Relaxed point defects in Ca5Ge2N6 (C2/c)

Each is one defect in a periodic cell, named by the atoms that it adds and removes. Nearby atoms may have rearranged, and its site needn't be the most stable one. Unless it was free, the lattice is the bulk crystal's, which may come from another functional.

N in place of one Ca atom (Ca29Ge12N37, charge -1), loosely relaxed in r2SCAN:
78
Lattice="10.1707 0 0.089 5.0854 9.0006 0.0445 -2.2455 0 12.7919" pbc="T T T"
Ca 10.864 7.489 0.14
Ca 4.802 8.376 0.267
N 7.573 0.337 0.846
N 3.005 3.533 0.86
N 7.937 6.234 0.917
Ge 7.525 2.239 0.975
Ge 12.916 5.484 1.015
Ge 7.788 8.201 1.109
N 10.247 1.922 1.219
N 4.337 6.087 1.587
N 9.337 2.695 1.658
N 9.408 8.818 1.71
N 6.268 2.946 2.088
N 11.422 5.851 2.08
N 6.396 8.597 2.257
Ca 11.367 3.482 2.652
Ca 6.141 0.566 2.824
Ca 6.252 6.358 2.762
Ca 4.394 3.795 3.033
Ca 9.601 6.669 3.206
Ca -0.309 0.52 3.538
Ca 2.972 0.521 3.645
Ca 13.123 6.601 3.695
Ca 7.978 3.463 3.761
N 2.825 2.816 4.382
N 7.924 5.727 4.542
N 12.948 8.856 4.517
N 9.887 2.738 4.717
N 4.769 5.714 4.738
N 9.841 8.691 4.819
Ge 1.337 2.263 5.328
Ge 6.381 5.175 5.434
N 1.269 0.286 5.541
Ge 11.483 8.206 5.464
N 6.458 3.226 5.672
N 11.603 6.257 5.681
Ca 3.206 4.493 6.3
Ca 8.317 7.435 6.391
Ca 8.338 1.411 6.492
Ca 4.75 1.512 6.494
Ca 9.811 4.509 6.505
Ca 4.748 7.417 6.613
N 1.492 2.727 7.178
N 6.525 5.689 7.289
N 11.676 8.716 7.298
Ge 1.515 0.769 7.391
Ge 6.652 3.728 7.515
Ge 11.748 6.757 7.539
N 3.147 0.231 8.017
N 8.306 3.237 8.127
N 3.191 6.232 8.131
N 0.045 0.176 8.376
N 10.222 6.175 8.422
N 5.194 3.07 8.461
Ca -0.032 2.472 9.195
Ca 10.086 8.454 9.187
Ca 4.984 5.325 9.274
Ca 3.381 2.272 9.649
Ca 8.547 5.242 9.699
Ca 3.485 8.242 9.805
Ca 6.863 8.352 10.024
Ca 6.929 2.351 10.137
Ca 1.705 5.598 10.171
N 6.641 0.069 10.802
N 1.634 3.237 10.82
N 6.75 6.084 10.823
N 3.54 0.244 11.123
N 8.718 3.229 11.189
N 3.687 6.167 11.179
Ge 5.193 0.704 11.759
Ge 0.127 3.732 11.844
N 5.238 2.713 11.947
Ge 5.311 6.649 11.865
N 10.141 5.687 11.989
N 5.299 8.58 12.025
Ca 1.852 1.458 12.649
Ca 7.24 4.491 12.642
Ca 3.307 4.478 12.804

N in place of one Ca atom (Ca29Ge12N37, charge -3), loosely relaxed in r2SCAN:
78
Lattice="10.1707 0 0.089 5.0854 9.0006 0.0445 -2.2455 0 12.7919" pbc="T T T"
Ca 4.437 1.622 0.085
Ca 10.962 7.439 0.153
Ca 10.892 1.477 0.255
Ca 6.058 4.541 0.437
N 7.689 0.15 0.859
N 2.534 3.252 0.858
N 7.548 6.413 0.964
Ge 7.673 8.337 1.127
Ge 7.674 2.067 1.207
Ge 12.902 5.195 1.183
N 9.36 8.739 1.69
N 4.37 5.65 1.815
N 9.299 2.559 1.951
N 6.142 2.603 2.088
N 9.027 4.038 2.088
N 11.469 5.956 2.074
N 6.269 8.974 2.165
Ca 6.144 0.256 2.848
Ca 9.252 6.199 2.792
Ca 11.175 3.604 2.909
Ca 6.001 6.752 3.026
Ca 4.692 3.73 3.523
Ca 3.006 0.602 3.689
Ca 9.701 0.788 3.685
Ca 12.957 6.426 3.862
Ca 7.915 3.394 3.986
N 2.851 2.877 4.522
N 7.719 5.877 4.53
N 12.936 8.674 4.55
N 9.97 2.888 4.878
N 9.879 8.851 4.929
N 4.67 6.032 5
Ge 1.369 2.299 5.483
N 1.318 0.313 5.562
Ge 6.285 5.433 5.612
Ge 11.464 8.199 5.581
N 6.062 3.488 5.677
N 11.414 6.218 5.778
Ca 8.396 7.444 6.327
Ca 3.393 4.454 6.479
Ca 4.226 7.985 6.462
Ca 4.836 1.489 6.589
Ca 9.75 4.405 6.657
Ge 1.549 0.646 7.445
N 1.582 2.638 7.364
N 6.78 5.659 7.446
Ge 6.655 3.696 7.492
N 11.665 8.557 7.459
Ge 11.677 6.626 7.611
N 3.199 0.15 8.085
N 8.227 3.209 8.237
N 3.161 6.155 8.174
N 0.139 0.04 8.491
N 5.15 3.17 8.508
N 10.252 6.032 8.632
Ca -0.126 2.336 9.156
Ca 5.067 5.503 9.219
Ca 10.082 8.341 9.309
Ca 3.303 2.234 9.522
Ca 8.365 5.244 9.573
Ca 3.355 8.216 9.611
Ca 6.865 2.361 10.071
Ca 1.818 5.321 10.125
Ca 6.849 8.484 10.194
N 1.576 3.052 10.829
N 6.722 0.109 10.882
N 6.737 6.229 10.989
N 3.624 0.267 11.183
N 8.667 3.21 11.243
N 3.622 6.197 11.226
Ge 5.264 0.739 11.839
Ge 0.136 3.725 11.799
Ge 5.206 6.814 11.887
N 10.486 5.68 12.12
N 5.155 8.764 12.053
N 5.37 2.668 12.17
Ca 7.127 4.427 12.672
Ca 2.075 7.458 12.759

N in place of one Ca atom (Ca29Ge12N37, charge -5), loosely relaxed in r2SCAN:
78
Lattice="10.1707 0 0.089 5.0854 9.0006 0.0445 -2.2455 0 12.7919" pbc="T T T"
Ca 4.419 1.514 0.104
Ca 9.549 4.507 0.125
Ca 10.936 7.468 0.147
Ca 0.996 1.613 0.337
N 7.632 0.278 0.864
Ge 12.784 5.047 0.873
N 7.785 6.249 0.857
Ge 7.797 8.181 1.126
Ge 7.826 2.205 1.17
N 2.603 3.178 1.219
N 4.238 5.729 1.515
N 9.417 2.693 1.942
N 9.394 8.699 1.862
N 11.32 5.794 1.99
N 6.303 2.811 2.074
N 6.288 8.726 2.078
Ca 6.106 6.416 2.674
Ca 6.134 0.581 2.859
Ca 4.344 3.687 2.941
Ca 11.218 3.673 3.006
Ca 9.637 6.676 3.354
Ca 9.758 0.716 3.503
Ca 13.065 6.633 3.499
Ca 2.895 0.434 3.681
Ca 7.968 3.452 3.877
N 2.81 2.739 4.374
N 7.751 5.795 4.377
N 12.942 8.912 4.47
N 4.648 5.769 4.604
N 9.828 8.727 4.899
N 9.83 2.79 5.054
Ge 6.249 5.214 5.322
Ge 1.342 2.198 5.35
N 1.192 0.235 5.452
Ge 11.512 8.297 5.482
N 6.205 3.277 5.602
N 11.649 6.345 5.585
Ca 3.24 4.536 6.216
Ca 4.405 1.596 6.43
Ca 4.6 7.478 6.408
Ca 8.378 7.147 6.582
Ca 8.342 1.445 6.66
N 1.905 2.508 7.09
N 6.322 5.708 7.158
Ge 1.462 0.62 7.348
N 11.822 8.716 7.333
Ca 10.094 4.039 7.356
Ge 6.443 3.738 7.458
Ge 11.653 6.756 7.482
N 3.06 0.046 8.013
N 3.07 6.165 8.087
N -0.024 0.008 8.223
N 8.029 3.229 8.171
N 10.034 6.411 8.288
N 4.95 3.178 8.44
Ca 4.986 5.485 9.186
Ca 10.05 8.636 9.179
Ca 2.821 2.555 9.331
N 0.594 3.767 9.334
Ca 3.341 8.334 9.551
Ca 8.753 5.192 9.918
Ca 1.727 5.57 10.139
Ca 6.859 8.471 10.068
Ca 6.949 2.492 10.16
N 6.661 0.179 10.804
N 6.785 6.157 10.837
Ge 0.345 3.318 11.035
N 3.679 6.365 11.134
N 3.586 0.3 11.153
N 8.723 3.172 11.506
N 2.124 3.303 11.519
Ge 5.216 0.833 11.793
Ge 5.325 6.776 11.809
N 10.281 5.934 12.002
N 5.485 2.742 12.144
N 5.444 8.727 12.092
Ca 3.664 4.43 12.768
Ca 12.143 7.539 12.796

N in place of one Ca atom (Ca29Ge12N37, charge +4, atomic moments summing to 0.7 μB), loosely relaxed in r2SCAN:
78
Lattice="10.1707 0 0.089 5.0854 9.0006 0.0445 -2.2455 0 12.7919" pbc="T T T"
Ca 4.409 1.555 0.117
Ca 9.462 4.598 0.117
Ca 10.937 1.438 0.151
Ca 10.859 7.477 0.214
N 2.574 3.243 0.81
N 7.761 6.276 0.924
N 7.735 0.278 0.981
Ge 12.758 5.203 1.035
Ge 7.7 2.267 1.061
Ge 7.724 8.243 1.098
N 4.22 5.715 1.626
N 9.333 2.795 1.691
N 9.335 8.784 1.788
N 6.221 2.85 2.016
N 11.283 5.788 2.001
N 6.214 8.783 2.04
Ca 6.1 6.495 2.737
Ca 11.198 3.508 2.806
Ca 6.076 0.601 2.87
Ca 9.423 0.696 2.982
Ca 4.406 3.705 3.114
Ca 9.563 6.757 3.231
Ca 8.007 3.683 3.569
Ca 13.017 6.522 3.622
Ca 2.817 0.462 3.709
N 2.704 2.757 4.351
N 7.835 5.936 4.478
N 12.92 8.783 4.468
N 4.75 5.707 4.745
N 9.748 2.845 4.803
N 9.791 8.707 4.902
Ge 1.196 2.284 5.311
Ge 6.404 5.279 5.382
Ge 11.454 8.187 5.467
N 6.501 3.237 5.643
N 11.654 6.268 5.718
N 1.138 0.351 5.858
Ca 8.215 1.504 6.045
Ca 3.173 4.537 6.233
Ca 4.461 7.562 6.217
Ca 4.775 1.433 6.528
Ca 8.239 7.479 6.499
Ca 9.953 4.624 6.569
N 1.596 2.925 7.118
N 6.705 5.611 7.304
N 11.756 8.782 7.295
Ge 1.79 1.126 7.432
Ge 6.402 3.793 7.387
Ge 11.824 6.838 7.569
N 3.325 6.356 8.094
N 3.153 0.312 8.228
N 8.856 2.818 8.314
N 10.312 6.227 8.474
N 5.324 3.042 8.569
N 9.436 1.865 8.684
N -0.076 0.915 8.858
Ca 5.103 5.449 9.286
Ca 10.183 8.466 9.305
Ca 3.574 2.239 9.92
Ca 3.452 8.198 9.874
Ca 1.859 5.301 9.953
Ca 8.722 5.401 9.99
Ca 6.887 8.568 10.249
Ca 6.902 2.413 10.254
N 6.793 0.149 10.95
N 6.774 6.23 10.879
N 1.879 3.165 11.037
N 3.679 0.14 11.241
N 3.655 6.174 11.177
N 8.712 3.28 11.285
Ge 0.264 3.637 11.718
Ge 5.294 0.668 11.914
Ge 5.276 6.72 11.866
N 5.227 2.644 11.985
N 10.319 5.629 11.961
N 5.218 8.677 12.03
Ca 3.525 4.42 12.833
Ca 2.12 7.481 12.777

N in place of one Ca atom (Ca29Ge12N37, charge +2, atomic moments summing to 0.7 μB), loosely relaxed in r2SCAN:
78
Lattice="10.1707 0 0.089 5.0854 9.0006 0.0445 -2.2455 0 12.7919" pbc="T T T"
Ca 0.816 1.47 0.095
Ca 4.414 1.562 0.124
Ca 10.83 7.448 0.191
N 2.567 3.248 0.809
N 7.725 6.265 0.894
N 7.749 0.28 0.978
Ge 7.721 2.26 1.052
Ge 12.778 5.212 1.057
Ge 7.73 8.217 1.114
N 9.354 2.792 1.682
N 4.243 5.718 1.654
N 9.346 8.75 1.8
N 6.235 2.827 2.006
N 11.309 5.804 2.034
N 6.23 8.778 2.061
Ca 11.214 3.516 2.811
Ca 6.125 6.488 2.811
Ca 6.091 0.574 2.866
Ca 9.449 0.697 3.005
Ca 4.466 3.706 3.141
Ca 9.608 6.741 3.338
Ca 8.022 3.666 3.606
Ca 2.82 0.464 3.715
Ca 13.038 6.5 3.667
N 2.767 2.762 4.319
N 7.831 5.903 4.508
N 12.934 8.76 4.465
N 9.821 2.847 4.734
N 4.816 5.674 4.836
N 9.785 8.743 4.909
Ge 1.266 2.314 5.308
Ge 6.466 5.175 5.52
Ge 11.443 8.219 5.482
N 6.614 3.192 5.704
N 11.635 6.286 5.705
N 1.104 0.401 5.827
Ca 8.356 1.476 6.044
Ca 4.461 7.602 6.18
Ca 3.192 4.557 6.27
Ca 4.715 1.54 6.541
Ca 8.16 7.526 6.536
Ca 9.915 4.558 6.638
N 1.643 2.985 7.079
N 11.722 8.769 7.307
N 6.976 5.449 7.402
Ge 1.487 1.191 7.548
Ge 6.783 3.568 7.552
Ge 11.815 6.831 7.562
N 8.694 2.818 8.057
N 3.343 6.357 8.056
N 2.977 0.372 8.231
N 10.328 6.242 8.507
N -0.194 0.941 8.591
N 5.366 3.026 8.56
N 8.903 1.704 8.753
Ca 5.161 5.42 9.198
Ca 10.086 8.488 9.267
Ca 3.41 8.309 9.718
Ca 3.577 2.278 9.876
Ca 8.654 5.376 9.858
Ca 1.867 5.364 9.96
Ca 6.973 2.312 10.2
Ca 6.816 8.653 10.245
N 6.719 0.078 10.933
N 6.784 6.276 10.878
N 1.903 3.215 11.05
N 3.66 6.209 11.138
N 3.625 0.181 11.266
N 8.716 3.321 11.291
Ge 0.278 3.667 11.717
Ge 5.263 6.754 11.831
Ge 5.266 0.664 11.906
N 5.266 2.649 11.98
N 10.328 5.645 11.98
N 5.218 8.711 12.069
Ca 3.555 4.444 12.819
Ca 2.15 7.504 12.756
Ca 7.171 4.571 12.862

N in place of one Ca atom (Ca29Ge12N37, charge -2, atomic moments summing to 0.7 μB), loosely relaxed in r2SCAN:
78
Lattice="10.1707 0 0.089 5.0854 9.0006 0.0445 -2.2455 0 12.7919" pbc="T T T"
Ca 10.903 1.462 0.222
Ca 10.961 7.46 0.162
Ca 6.008 4.54 0.394
N 2.536 3.245 0.844
N 7.69 0.168 0.868
N 7.599 6.376 0.96
Ge 7.688 8.311 1.141
Ge 7.66 2.065 1.203
Ge 12.896 5.19 1.173
N 9.369 8.726 1.719
N 4.358 5.648 1.806
N 9.331 2.612 1.953
N 9.093 3.972 2.116
N 11.445 5.923 2.064
N 6.214 2.651 2.161
N 6.263 8.95 2.15
Ca 6.138 0.3 2.874
Ca 11.262 3.585 2.937
Ca 9.313 6.279 2.877
Ca 6.018 6.717 3.003
Ca 4.686 3.736 3.535
Ca 2.993 0.581 3.706
Ca 9.726 0.751 3.717
Ca 12.966 6.44 3.843
Ca 7.878 3.405 4.075
N 2.848 2.858 4.524
N 7.726 5.839 4.528
N 12.931 8.682 4.544
N 9.967 2.886 4.85
N 9.868 8.821 4.921
N 4.671 6.035 4.98
Ge 1.359 2.293 5.487
N 1.292 0.312 5.557
Ge 6.275 5.441 5.616
Ge 11.462 8.19 5.571
N 6.054 3.488 5.681
N 11.415 6.214 5.762
Ca 8.412 7.417 6.358
Ca 3.399 4.445 6.475
Ca 4.219 7.975 6.473
Ca 4.845 1.473 6.586
Ca 9.78 4.386 6.671
Ge 1.537 0.639 7.44
N 1.562 2.636 7.361
N 6.767 5.665 7.444
N 11.659 8.554 7.448
Ge 6.645 3.699 7.494
Ge 11.675 6.623 7.6
N 3.193 0.148 8.075
N 8.22 3.212 8.232
N 3.154 6.149 8.169
N 0.135 0.034 8.495
N 5.136 3.175 8.503
N 10.245 6.039 8.615
Ca -0.138 2.332 9.151
Ca 5.059 5.511 9.217
Ca 10.085 8.349 9.306
Ca 3.275 2.24 9.486
Ca 8.36 5.251 9.55
Ca 3.337 8.215 9.586
Ca 6.853 2.374 10.066
Ca 1.809 5.331 10.118
Ca 6.861 8.47 10.171
N 1.563 3.059 10.824
N 6.727 0.123 10.893
N 6.735 6.226 10.979
N 3.624 0.296 11.184
N 3.617 6.217 11.237
N 8.638 3.232 11.254
Ge 5.267 0.756 11.837
Ge 0.12 3.735 11.786
Ge 5.211 6.82 11.885
N 10.473 5.685 12.119
N 5.197 8.772 12.072
N 5.403 2.696 12.198
Ca 7.129 4.502 12.646
Ca 2.112 1.575 12.817
Ca 2.059 7.462 12.76

N in place of one Ca atom (Ca29Ge12N37, charge -4, atomic moments summing to 0.7 μB), loosely relaxed in r2SCAN:
78
Lattice="10.1707 0 0.089 5.0854 9.0006 0.0445 -2.2455 0 12.7919" pbc="T T T"
Ca 9.453 4.509 0.113
Ca 10.915 7.464 0.143
Ca 0.934 1.602 0.277
N 7.739 6.266 0.829
N 7.625 0.257 0.856
Ge 12.781 5.106 0.959
N 2.607 3.202 1.06
Ge 7.784 8.196 1.107
Ge 7.807 2.195 1.164
N 4.243 5.767 1.515
N 9.397 8.701 1.816
N 9.398 2.684 1.938
N 11.336 5.82 2.013
N 6.292 2.815 2.066
N 6.273 8.738 2.056
Ca 6.128 6.427 2.693
Ca 6.128 0.58 2.844
Ca 4.369 3.7 2.947
Ca 11.21 3.651 2.965
Ca 9.663 6.685 3.402
Ca 9.77 0.727 3.508
Ca 13.082 6.656 3.541
Ca 2.901 0.43 3.672
Ca 7.982 3.452 3.879
N 2.791 2.756 4.31
N 7.763 5.799 4.381
N 12.955 8.933 4.484
N 4.669 5.745 4.602
N 9.842 8.743 4.873
N 9.847 2.818 5.077
Ge 1.361 2.213 5.341
Ge 6.272 5.202 5.331
N 1.211 0.253 5.428
Ge 11.517 8.317 5.479
N 6.247 3.264 5.626
N 11.631 6.365 5.562
Ca 3.266 4.517 6.2
Ca 4.636 7.475 6.399
Ca 4.453 1.56 6.458
Ca 8.332 1.457 6.634
Ca 8.422 7.088 6.586
N 1.964 2.499 7.085
N 6.349 5.702 7.168
Ge 1.491 0.601 7.319
N 11.783 8.716 7.343
Ge 6.479 3.742 7.477
Ca 10.185 3.928 7.493
Ge 11.658 6.743 7.454
N 3.077 0.009 8.002
N 3.081 6.157 8.048
N -0.014 0.019 8.187
N 8.07 3.241 8.205
N 10.085 6.319 8.328
N 4.993 3.161 8.46
Ca 4.974 5.477 9.18
Ca 10.047 8.578 9.191
Ca 2.892 2.476 9.351
Ca 3.332 8.357 9.507
N 0.66 3.636 9.552
Ca 8.651 5.171 9.883
Ca 6.825 8.481 10.041
Ca 1.735 5.598 10.089
Ca 6.925 2.464 10.158
N 6.647 0.145 10.82
N 6.759 6.185 10.821
N 3.564 0.295 11.14
N 3.656 6.393 11.114
N 2.106 3.388 11.423
Ge 0.231 3.625 11.376
N 8.601 3.222 11.53
Ge 5.197 0.818 11.794
Ge 5.3 6.81 11.787
N 10.23 5.697 11.967
N 5.432 2.727 12.137
N 5.406 8.757 12.076
Ca 2.072 7.596 12.727
Ca 2.138 1.53 12.819
Ca 3.664 4.461 12.761

N in place of one Ca atom (Ca29Ge12N37, charge -6, atomic moments summing to 0.6 μB), loosely relaxed in r2SCAN:
78
Lattice="10.1707 0 0.089 5.0854 9.0006 0.0445 -2.2455 0 12.7919" pbc="T T T"
Ca 4.374 1.601 0.045
Ca 9.569 4.511 0.132
Ca 10.917 7.518 0.155
Ca 1.033 1.643 0.277
Ge 12.796 5.062 0.822
N 7.635 0.301 0.871
N 7.799 6.249 0.895
Ge 7.799 8.192 1.144
Ge 7.831 2.221 1.176
N 2.628 3.204 1.219
N 4.237 5.747 1.517
N 9.426 2.699 1.947
N 9.394 8.738 1.865
N 11.309 5.794 1.981
N 6.32 2.831 2.097
N 6.293 8.739 2.097
Ca 6.095 6.427 2.676
Ca 6.133 0.597 2.862
Ca 4.341 3.697 2.928
Ca 11.237 3.671 2.985
Ca 9.607 6.676 3.308
Ca 9.749 0.72 3.484
Ca 13.052 6.619 3.484
Ca 2.899 0.434 3.69
Ca 7.978 3.459 3.878
N 2.812 2.734 4.368
N 7.745 5.792 4.379
N 12.941 8.895 4.477
N 4.638 5.755 4.597
N 9.832 8.709 4.905
N 9.828 2.774 5.052
Ge 1.344 2.19 5.344
Ge 6.238 5.203 5.311
N 1.195 0.224 5.448
Ge 11.512 8.267 5.491
N 6.202 3.266 5.591
N 11.675 6.325 5.605
Ca 3.237 4.522 6.233
Ca 4.408 1.574 6.45
Ca 4.578 7.462 6.394
Ca 8.36 7.139 6.591
Ca 8.342 1.422 6.664
N 1.916 2.491 7.079
N 6.308 5.699 7.144
Ge 1.45 0.611 7.348
Ca 10.075 4.047 7.346
N 11.812 8.697 7.344
Ge 6.445 3.732 7.448
Ge 11.642 6.731 7.511
N 3.045 0.036 8.028
N 3.064 6.149 8.109
N 8.025 3.204 8.151
N 5.033 8.991 8.236
N 10.001 6.4 8.267
N 4.947 3.188 8.422
Ca 4.995 5.494 9.2
Ca 10.026 8.595 9.213
Ca 2.852 2.553 9.331
N 0.594 3.752 9.294
Ca 3.314 8.308 9.542
Ca 8.846 5.176 10.04
Ca 6.811 8.53 10.1
Ca 6.948 2.513 10.161
Ca 1.74 5.458 10.249
N 6.658 0.206 10.802
Ge 0.359 2.943 10.877
N 6.802 6.178 10.851
N 3.577 0.34 11.149
N 3.698 6.378 11.143
N 8.704 3.248 11.49
N 2.172 3.435 11.477
Ge 5.212 0.857 11.795
Ge 5.34 6.773 11.832
N 10.296 6.084 12.033
N 5.431 8.698 12.124
N 5.488 2.758 12.154
Ca 3.69 4.443 12.779
Ca 12.127 7.563 12.791

N in place of one Ge atom (Ca30Ge11N37, charge +1), loosely relaxed in r2SCAN:
78
Lattice="10.1707 0 0.089 5.0854 9.0006 0.0445 -2.2455 0 12.7919" pbc="T T T"
Ca 5.853 4.488 0.107
Ca 10.863 7.469 0.143
Ca 10.913 1.457 0.24
N 7.656 0.262 0.86
N 2.674 3.299 0.899
N 7.761 6.294 0.874
Ge 7.751 2.201 1.112
Ge 12.848 5.286 1.122
Ge 7.768 8.248 1.109
N 4.328 5.767 1.671
N 9.371 2.724 1.81
N 9.385 8.787 1.771
N 6.28 2.837 2.085
N 11.389 5.875 2.109
N 6.283 8.797 2.07
Ca 6.164 0.541 2.831
Ca 11.194 3.606 2.785
Ca 6.206 6.483 2.825
Ca 4.422 3.711 3.1
Ca 9.618 6.743 3.304
Ca 9.877 0.649 3.634
Ca 13.116 6.62 3.722
Ca 2.848 0.571 3.75
Ca 8.006 3.383 3.782
N 7.93 5.675 4.505
N 2.421 2.877 4.602
N 12.993 8.889 4.586
N 4.746 5.606 4.717
N 9.844 8.797 4.844
N 10.243 2.807 4.917
N 1.299 2.825 5.354
Ge 6.386 5.131 5.417
Ge 11.483 8.274 5.501
N 6.383 8.866 5.507
N 6.477 3.197 5.692
N 11.549 6.311 5.667
Ca 3.23 4.521 6.373
Ca 8.207 7.47 6.37
Ca 4.73 7.413 6.475
Ca 8.371 1.362 6.64
Ca 4.772 1.508 6.596
Ca 9.699 4.612 6.571
N 1.434 2.793 6.732
Ge 1.457 0.734 7.091
N 6.547 5.677 7.262
N 11.667 8.72 7.372
Ge 6.654 3.743 7.525
Ge 11.707 6.758 7.534
N 3.048 0.408 8.012
N 3.155 6.208 8.118
N -0.042 0.314 8.186
N 8.296 3.261 8.189
N 5.184 3.132 8.488
N 10.216 6.16 8.473
Ca -0.025 2.476 9.169
Ca 5.017 5.417 9.247
Ca 10.028 8.457 9.219
Ca 3.378 8.278 9.584
Ca 3.475 2.275 9.76
Ca 8.522 5.264 9.771
Ca 6.812 8.519 9.991
Ca 6.895 2.409 10.129
Ca 1.767 5.509 10.106
N 6.69 0.121 10.838
N 1.656 3.195 10.821
N 6.737 6.213 10.845
N 3.588 0.235 11.133
N 3.632 6.269 11.193
N 8.721 3.194 11.273
Ge 5.229 0.727 11.816
Ge 0.176 3.742 11.818
Ge 5.271 6.806 11.822
N 5.297 2.7 12.045
N 5.307 8.757 12.038
N 10.331 5.703 12.068
Ca 2.09 1.494 12.755
Ca 7.113 4.506 12.79
Ca 2.125 7.572 12.788

N in place of one Ge atom (Ca30Ge11N37, charge -1), loosely relaxed in r2SCAN:
78
Lattice="10.1707 0 0.089 5.0854 9.0006 0.0445 -2.2455 0 12.7919" pbc="T T T"
Ca 10.843 7.517 0.148
Ca 10.882 1.508 0.302
N 7.645 0.316 0.843
N 2.61 3.405 0.942
N 7.772 6.315 0.851
Ge 7.744 2.243 1.121
Ge 12.845 5.394 1.123
Ge 7.753 8.265 1.11
N 4.332 5.815 1.663
N 9.364 2.806 1.782
N 9.366 8.816 1.77
N 6.276 2.861 2.095
N 11.407 6.053 2.103
N 6.254 8.781 2.058
Ca 11.113 3.828 2.699
Ca 6.158 0.556 2.822
Ca 6.212 6.451 2.797
Ca 4.385 3.713 3.056
Ca 9.599 6.794 3.351
Ca -0.218 0.637 3.665
Ca 2.803 0.604 3.796
Ca 8.018 3.369 3.805
Ca 13.141 6.613 3.784
N 1.289 2.338 4.4
N 2.446 3.005 4.374
N 7.883 5.68 4.452
N 12.999 8.887 4.595
N 4.744 5.572 4.744
N 10.294 2.875 4.807
N 9.858 8.803 4.844
Ge 6.389 5.107 5.417
Ge 11.493 8.276 5.507
N 6.39 8.866 5.636
N 6.506 3.164 5.694
N 11.548 6.331 5.687
Ca 3.107 4.401 6.375
Ca 8.217 7.417 6.427
Ca 4.806 1.44 6.628
Ca 4.811 7.368 6.564
Ca 8.429 1.276 6.694
Ca 10.029 4.377 6.69
Ge 1.507 0.871 7.19
N 6.557 5.633 7.285
N 11.688 8.728 7.389
N 1.604 2.77 7.499
Ge 6.685 3.701 7.516
Ge 11.718 6.767 7.548
N 3.121 0.224 8.012
N 3.156 6.191 8.125
N 8.323 3.207 8.194
N -0.023 0.217 8.28
N 5.207 3.092 8.485
N 10.235 6.163 8.497
Ca 4.997 5.365 9.24
Ca -0.024 2.383 9.274
Ca 10.038 8.457 9.266
Ca 3.232 2.296 9.4
Ca 3.362 8.261 9.606
Ca 8.487 5.252 9.684
Ca 6.831 8.453 9.934
Ca 6.877 2.42 10.135
Ca 1.757 5.458 10.074
N 6.703 6.189 10.817
N 6.681 0.172 10.864
N 1.669 3.22 10.957
N 3.559 0.279 11.131
N 3.609 6.276 11.19
N 8.691 3.26 11.312
Ge 5.189 0.807 11.801
Ge 5.251 6.819 11.809
Ge 0.15 3.806 11.856
N 5.304 8.768 12.03
N 5.315 2.761 12.066
N 10.345 5.78 12.064
Ca 2.065 1.49 12.677
Ca 7.036 4.526 12.724
Ca 3.528 4.457 12.83
Ca 2.106 7.62 12.772

N in place of one Ge atom (Ca30Ge11N37, charge -3, atomic moments summing to 1.3 μB), loosely relaxed in r2SCAN:
78
Lattice="10.1707 0 0.089 5.0854 9.0006 0.0445 -2.2455 0 12.7919" pbc="T T T"
Ca 5.818 4.475 0.056
Ca 10.854 7.495 0.133
Ca 10.948 1.552 0.355
N 7.609 0.26 0.787
N 2.563 3.305 0.918
N 7.707 6.328 0.89
Ge 7.743 2.197 1.063
Ge 7.746 8.289 1.132
Ge 12.77 5.257 1.182
N 9.347 2.791 1.689
N 4.272 5.784 1.664
N 9.389 8.78 1.764
N 6.228 2.777 1.974
N 11.305 5.885 2.126
N 6.285 8.882 2.106
Ca 6.166 0.511 2.843
Ca 6.084 6.616 2.853
Ca 10.993 3.618 3.047
Ca 4.533 3.783 3.076
Ca 9.523 6.748 3.28
Ca 7.905 3.504 3.733
Ca 2.847 0.564 3.831
Ca 9.865 0.733 3.802
Ca 13.049 6.491 3.797
N 2.612 3.06 4.235
N 7.755 5.835 4.409
N 12.965 8.752 4.554
N 9.656 2.76 4.841
N 4.71 5.68 4.772
N 9.858 8.647 4.832
N 3.559 2.545 4.915
Ge 6.347 5.19 5.435
Ge 11.487 8.162 5.506
N 6.379 8.936 5.581
N 6.462 3.257 5.695
N 11.55 6.203 5.727
Ca 8.396 1.506 6.424
Ca 8.19 7.415 6.393
Ca 4.839 1.435 6.547
Ca 10.109 4.207 6.534
Ca 3.228 4.363 6.496
Ca 4.732 7.474 6.536
Ge 1.513 0.91 7.15
N 6.528 5.684 7.312
N 11.691 8.646 7.366
N 1.616 2.781 7.546
Ge 6.655 3.741 7.517
Ge 11.696 6.687 7.57
N 3.119 0.224 7.978
N 8.267 3.213 8.216
N 3.154 6.171 8.158
N 0.013 0.224 8.283
N 5.165 3.135 8.478
N 10.23 6.144 8.558
Ca -0.049 2.395 9.231
Ca 10.011 8.437 9.208
Ca 4.996 5.401 9.265
Ca 3.219 2.283 9.397
Ca 3.303 8.293 9.473
Ca 8.458 5.232 9.646
Ca 6.808 8.452 9.91
Ca 6.854 2.43 10.126
Ca 1.749 5.445 10.092
N 6.639 0.148 10.797
N 6.705 6.196 10.864
N 1.669 3.209 10.951
N 3.521 0.247 11.108
N 3.598 6.297 11.198
N 8.68 3.246 11.287
Ge 5.158 0.775 11.744
Ge 0.141 3.77 11.842
Ge 5.237 6.838 11.831
N 5.272 2.725 12.012
N 10.323 5.737 12.116
N 5.309 8.776 12.058
Ca 2.105 1.513 12.723
Ca 7.122 4.527 12.785
Ca 12.186 7.569 12.817
